Relaxed crystal structures

CsErCdTe3 (Cmcm), relaxed in r2SCAN:
{"group": "Cmcm", "cell": {"a": 4.5, "b": 17.119, "c": 11.802}, "sites": [["Cs", "4c", 0, 0.251, 0.25], ["Er", "4a", 0, 0, 0], ["Cd", "4c", 0, 0.5397, 0.25], ["Te", "4c", 0, 0.9369, 0.25], ["Te", "8f", 0, 0.3794, 0.5449]]}

Cd4Se3S (I-42m), relaxed in r2SCAN+rVV10:
{"group": "I-42m", "cell": {"a": 6.039, "c": 12.066}, "sites": [["S", "2a", 0, 0, 0], ["Se", "2b", 0, 0, 0.5], ["Se", "4d", 0, 0.5, 0.25], ["Cd", "8i", 0.2426, 0.2426, 0.122]]}
